Relaxed structures from a DFT study of CH3C(O)CHCHCHCH adsorbed on Ru(0001)

They can include metastable forms and reference structures, such as a clean host or a free molecule. Learned potentials proposed many of the starting structures, and made any amorphous part.

A slab (C6H7ORu64), relaxed in rev-vdW-DF2 with the first 32 atoms held:
78
Lattice="10.8425 0 0 -5.4212 9.3898 0 0 0 25" pbc="T T F"
Ru 0 1.565 6
Ru 2.711 1.565 6
Ru 5.421 1.565 6
Ru 8.132 1.565 6
Ru -1.355 3.912 6
Ru 1.355 3.912 6
Ru 4.066 3.912 6
Ru 6.777 3.912 6
Ru -2.711 6.26 6
Ru 0 6.26 6
Ru 2.711 6.26 6
Ru 5.421 6.26 6
Ru -4.066 8.607 6
Ru -1.355 8.607 6
Ru 1.355 8.607 6
Ru 4.066 8.607 6
Ru 1.355 0.783 8.138
Ru 4.066 0.783 8.138
Ru 6.777 0.783 8.138
Ru 9.487 0.783 8.138
Ru 0 3.13 8.138
Ru 2.711 3.13 8.138
Ru 5.421 3.13 8.138
Ru 8.132 3.13 8.138
Ru -1.355 5.477 8.138
Ru 1.355 5.477 8.138
Ru 4.066 5.477 8.138
Ru 6.777 5.477 8.138
Ru -2.711 7.825 8.138
Ru 0 7.825 8.138
Ru 2.711 7.825 8.138
Ru 5.421 7.825 8.138
Ru -4.061 8.611 10.239
Ru 0.021 1.563 10.28
Ru 2.72 1.56 10.259
Ru 5.439 1.564 10.276
Ru 8.128 1.565 10.268
Ru -1.351 3.907 10.272
Ru 1.362 3.91 10.267
Ru 4.072 3.91 10.277
Ru 6.788 3.911 10.27
Ru -2.703 6.265 10.278
Ru 0.01 6.255 10.265
Ru 2.719 6.255 10.266
Ru 5.426 6.251 10.259
Ru -1.35 8.605 10.284
Ru 1.36 8.601 10.272
Ru 4.065 8.597 10.259
Ru 4.084 0.82 12.314
Ru 9.5 0.841 12.332
Ru 0.021 3.131 12.33
Ru 2.707 3.114 12.331
Ru 5.414 3.157 12.321
Ru 8.152 3.152 12.322
Ru 4.076 5.447 12.322
Ru 6.777 5.436 12.327
Ru -1.354 5.47 12.327
Ru 1.355 5.453 12.318
Ru -0.029 7.792 12.327
Ru 6.783 0.789 12.365
Ru 1.386 0.855 12.409
Ru -2.681 7.797 12.367
Ru 2.682 7.791 12.396
Ru 5.425 7.794 12.381
C -4.09 8.767 13.834
C 4.288 8.796 14.211
H 9.66 0.549 14.276
H -3.116 8.339 14.275
O 7.018 0.593 14.416
C 5.59 8.233 14.493
C 3.073 8.088 14.575
H -0.283 8.062 14.707
C 1.79 8.709 14.657
H 3.182 7.115 15.063
H 5.674 7.399 15.199
C 0.65 7.971 15.306
H 0.865 6.909 15.471
H 0.429 8.466 16.268

A slab (C6H7ORu64), relaxed in rev-vdW-DF2 with the first 32 atoms held:
78
Lattice="10.8425 0 0 -5.4212 9.3898 0 0 0 25" pbc="T T F"
Ru 0 1.565 6
Ru 2.711 1.565 6
Ru 5.421 1.565 6
Ru 8.132 1.565 6
Ru -1.355 3.912 6
Ru 1.355 3.912 6
Ru 4.066 3.912 6
Ru 6.777 3.912 6
Ru -2.711 6.26 6
Ru 0 6.26 6
Ru 2.711 6.26 6
Ru 5.421 6.26 6
Ru -4.066 8.607 6
Ru -1.355 8.607 6
Ru 1.355 8.607 6
Ru 4.066 8.607 6
Ru 1.355 0.783 8.138
Ru 4.066 0.783 8.138
Ru 6.777 0.783 8.138
Ru 9.487 0.783 8.138
Ru 0 3.13 8.138
Ru 2.711 3.13 8.138
Ru 5.421 3.13 8.138
Ru 8.132 3.13 8.138
Ru -1.355 5.477 8.138
Ru 1.355 5.477 8.138
Ru 4.066 5.477 8.138
Ru 6.777 5.477 8.138
Ru -2.711 7.825 8.138
Ru 0 7.825 8.138
Ru 2.711 7.825 8.138
Ru 5.421 7.825 8.138
Ru 5.422 1.571 10.236
Ru 0.008 1.56 10.278
Ru 2.715 1.563 10.271
Ru 8.139 1.558 10.262
Ru -1.339 3.915 10.266
Ru 1.351 3.905 10.276
Ru 4.073 3.906 10.264
Ru 6.768 3.905 10.268
Ru -2.707 6.256 10.275
Ru 0.007 6.258 10.276
Ru 2.715 6.257 10.275
Ru 5.431 6.253 10.267
Ru -4.058 8.602 10.268
Ru -1.355 8.607 10.271
Ru 1.359 8.61 10.27
Ru 4.068 8.6 10.268
Ru 9.522 0.731 12.327
Ru 1.368 0.758 12.319
Ru 2.696 3.15 12.319
Ru 1.397 5.498 12.318
Ru 4.079 5.46 12.33
Ru 6.736 5.484 12.32
Ru -2.724 7.827 12.327
Ru 0.012 7.795 12.319
Ru 2.706 7.784 12.328
Ru 5.425 7.82 12.324
Ru 4.03 0.744 12.367
Ru 6.806 0.742 12.403
Ru 0.009 3.095 12.365
Ru 5.401 3.176 12.41
Ru 8.135 3.158 12.351
Ru -1.35 5.521 12.353
C 5.398 1.676 13.826
H 4.386 1.255 14.22
H -0.843 5.764 14.323
O -0.401 2.97 14.416
C 6.503 1.055 14.518
C 7.825 1.619 14.46
C 8.032 3.049 14.529
C -1.511 3.652 14.558
H 8.656 0.978 14.79
H 7.198 3.657 14.889
C -1.39 5.07 15.042
H 6.335 0.157 15.121
H -2.351 5.524 15.308
H -0.703 5.082 15.905

A slab (C6H7ORu64), relaxed in rev-vdW-DF2 with the first 32 atoms held:
78
Lattice="10.8425 0 0 -5.4212 9.3898 0 0 0 25" pbc="T T F"
Ru 0 1.565 6
Ru 2.711 1.565 6
Ru 5.421 1.565 6
Ru 8.132 1.565 6
Ru -1.355 3.912 6
Ru 1.355 3.912 6
Ru 4.066 3.912 6
Ru 6.777 3.912 6
Ru -2.711 6.26 6
Ru 0 6.26 6
Ru 2.711 6.26 6
Ru 5.421 6.26 6
Ru -4.066 8.607 6
Ru -1.355 8.607 6
Ru 1.355 8.607 6
Ru 4.066 8.607 6
Ru 1.355 0.783 8.138
Ru 4.066 0.783 8.138
Ru 6.777 0.783 8.138
Ru 9.487 0.783 8.138
Ru 0 3.13 8.138
Ru 2.711 3.13 8.138
Ru 5.421 3.13 8.138
Ru 8.132 3.13 8.138
Ru -1.355 5.477 8.138
Ru 1.355 5.477 8.138
Ru 4.066 5.477 8.138
Ru 6.777 5.477 8.138
Ru -2.711 7.825 8.138
Ru 0 7.825 8.138
Ru 2.711 7.825 8.138
Ru 5.421 7.825 8.138
Ru 5.421 6.246 10.235
Ru -0.001 1.566 10.257
Ru 2.722 1.571 10.263
Ru 5.434 1.562 10.273
Ru 8.137 1.568 10.277
Ru -1.344 3.909 10.277
Ru 1.367 3.904 10.275
Ru 4.066 3.912 10.28
Ru 6.791 3.914 10.282
Ru -2.711 6.257 10.274
Ru 0.009 6.262 10.271
Ru 2.726 6.25 10.267
Ru -4.066 8.593 10.264
Ru -1.349 8.608 10.27
Ru 1.361 8.61 10.265
Ru 4.079 8.595 10.267
Ru 6.809 0.767 12.318
Ru 8.149 3.148 12.329
Ru -0.02 3.167 12.324
Ru 5.473 3.159 12.337
Ru -1.352 5.481 12.323
Ru 1.345 5.496 12.321
Ru 4.084 5.524 12.327
Ru 6.774 5.502 12.319
Ru 0.037 7.811 12.323
Ru 2.68 7.801 12.326
Ru 1.327 0.786 12.355
Ru 4.102 0.78 12.375
Ru 9.448 0.779 12.36
Ru 2.711 3.143 12.367
Ru -2.686 7.792 12.354
Ru 5.399 7.833 12.413
C 5.46 9.219 13.925
C -2.908 9.33 14.244
H -2.823 8.201 14.341
H 9.917 0.231 14.371
O 2.869 2.901 14.42
C 1.189 0.451 14.504
C 3.749 0.651 14.558
C 3.864 2.074 14.635
H 5.511 3.508 14.551
H 4.565 0.071 14.996
H 1.084 1.329 15.15
C 5.112 2.689 15.207
H 5.911 1.961 15.389
H 4.847 3.21 16.143

A slab (C6H7ORu64), relaxed in rev-vdW-DF2 with the first 32 atoms held:
78
Lattice="10.8425 0 0 -5.4212 9.3898 0 0 0 25" pbc="T T F"
Ru 0 1.565 6
Ru 2.711 1.565 6
Ru 5.421 1.565 6
Ru 8.132 1.565 6
Ru -1.355 3.912 6
Ru 1.355 3.912 6
Ru 4.066 3.912 6
Ru 6.777 3.912 6
Ru -2.711 6.26 6
Ru 0 6.26 6
Ru 2.711 6.26 6
Ru 5.421 6.26 6
Ru -4.066 8.607 6
Ru -1.355 8.607 6
Ru 1.355 8.607 6
Ru 4.066 8.607 6
Ru 1.355 0.783 8.138
Ru 4.066 0.783 8.138
Ru 6.777 0.783 8.138
Ru 9.487 0.783 8.138
Ru 0 3.13 8.138
Ru 2.711 3.13 8.138
Ru 5.421 3.13 8.138
Ru 8.132 3.13 8.138
Ru -1.355 5.477 8.138
Ru 1.355 5.477 8.138
Ru 4.066 5.477 8.138
Ru 6.777 5.477 8.138
Ru -2.711 7.825 8.138
Ru 0 7.825 8.138
Ru 2.711 7.825 8.138
Ru 5.421 7.825 8.138
Ru -1.341 3.909 10.239
Ru 1.361 8.589 10.246
Ru 0.003 1.558 10.287
Ru 2.72 1.564 10.278
Ru 5.43 1.554 10.268
Ru 8.14 1.57 10.251
Ru 1.362 3.906 10.267
Ru 4.073 3.903 10.283
Ru 6.77 3.916 10.251
Ru 2.721 6.249 10.279
Ru -2.7 6.251 10.286
Ru -0.004 6.255 10.282
Ru 5.427 6.259 10.275
Ru -4.059 8.601 10.269
Ru -1.344 8.603 10.265
Ru 4.068 8.598 10.258
Ru 1.392 0.758 12.33
Ru 4.045 0.764 12.328
Ru 6.785 0.767 12.346
Ru 2.702 3.123 12.331
Ru 1.391 5.498 12.327
Ru 4.064 5.477 12.33
Ru 6.745 5.544 12.326
Ru -2.703 7.836 12.333
Ru -0.003 7.814 12.325
Ru 2.713 7.779 12.315
Ru 5.433 7.823 12.325
Ru 9.501 0.763 12.395
Ru 0.043 3.099 12.388
Ru 5.462 3.139 12.373
Ru 8.037 3.157 12.401
Ru -1.338 5.509 12.368
C -1.4 3.806 13.752
O 6.817 2.828 14.12
H -1.382 4.838 14.266
C 6.905 1.466 14.39
C 8.222 0.846 14.485
C 9.569 1.368 14.529
C -0.78 2.751 14.489
H 2.736 9.216 14.879
H 10.258 0.688 15.043
H 4.84 1.296 14.997
H -0.02 3 15.241
C 5.839 0.984 15.346
H 0.43 9.279 15.437
H 6.007 1.429 16.344

A slab (C6H7ORu64), relaxed in rev-vdW-DF2 with the first 32 atoms held:
78
Lattice="10.8425 0 0 -5.4212 9.3898 0 0 0 25" pbc="T T F"
Ru 0 1.565 6
Ru 2.711 1.565 6
Ru 5.421 1.565 6
Ru 8.132 1.565 6
Ru -1.355 3.912 6
Ru 1.355 3.912 6
Ru 4.066 3.912 6
Ru 6.777 3.912 6
Ru -2.711 6.26 6
Ru 0 6.26 6
Ru 2.711 6.26 6
Ru 5.421 6.26 6
Ru -4.066 8.607 6
Ru -1.355 8.607 6
Ru 1.355 8.607 6
Ru 4.066 8.607 6
Ru 1.355 0.783 8.138
Ru 4.066 0.783 8.138
Ru 6.777 0.783 8.138
Ru 9.487 0.783 8.138
Ru 0 3.13 8.138
Ru 2.711 3.13 8.138
Ru 5.421 3.13 8.138
Ru 8.132 3.13 8.138
Ru -1.355 5.477 8.138
Ru 1.355 5.477 8.138
Ru 4.066 5.477 8.138
Ru 6.777 5.477 8.138
Ru -2.711 7.825 8.138
Ru 0 7.825 8.138
Ru 2.711 7.825 8.138
Ru 5.421 7.825 8.138
Ru 4.071 3.9 10.235
Ru 0.01 1.557 10.273
Ru 2.714 1.561 10.269
Ru 5.428 1.563 10.274
Ru 8.14 1.566 10.277
Ru -1.347 3.917 10.27
Ru 1.366 3.91 10.262
Ru 6.777 3.901 10.263
Ru 2.719 6.246 10.273
Ru 5.423 6.245 10.266
Ru -2.703 6.256 10.265
Ru 0.005 6.258 10.272
Ru -4.049 8.613 10.271
Ru -1.345 8.605 10.274
Ru 1.364 8.612 10.288
Ru 4.065 8.607 10.261
Ru 1.361 0.838 12.33
Ru 4.076 0.817 12.326
Ru 6.774 0.817 12.334
Ru 9.489 0.822 12.326
Ru 0.012 3.114 12.321
Ru 2.716 3.149 12.329
Ru 5.409 3.135 12.321
Ru 8.124 3.112 12.317
Ru 1.351 5.442 12.319
Ru 6.774 5.44 12.338
Ru 0.041 7.866 12.33
Ru -1.349 5.474 12.361
Ru 4.038 5.496 12.408
Ru 2.687 7.822 12.357
Ru -2.691 7.855 12.381
Ru 5.407 7.851 12.376
C 4.145 6.86 13.942
C 6.636 6.863 14.206
H 6.686 5.716 14.272
O -1.539 5.648 14.42
H 3.21 7.277 14.418
C 5.335 7.415 14.515
C -2.987 7.559 14.575
C -1.715 6.919 14.67
H 0.348 7.593 14.666
H -3.087 8.531 15.067
H 5.275 8.251 15.221
C -0.562 7.643 15.308
H -0.785 8.695 15.526
H -0.293 7.109 16.235
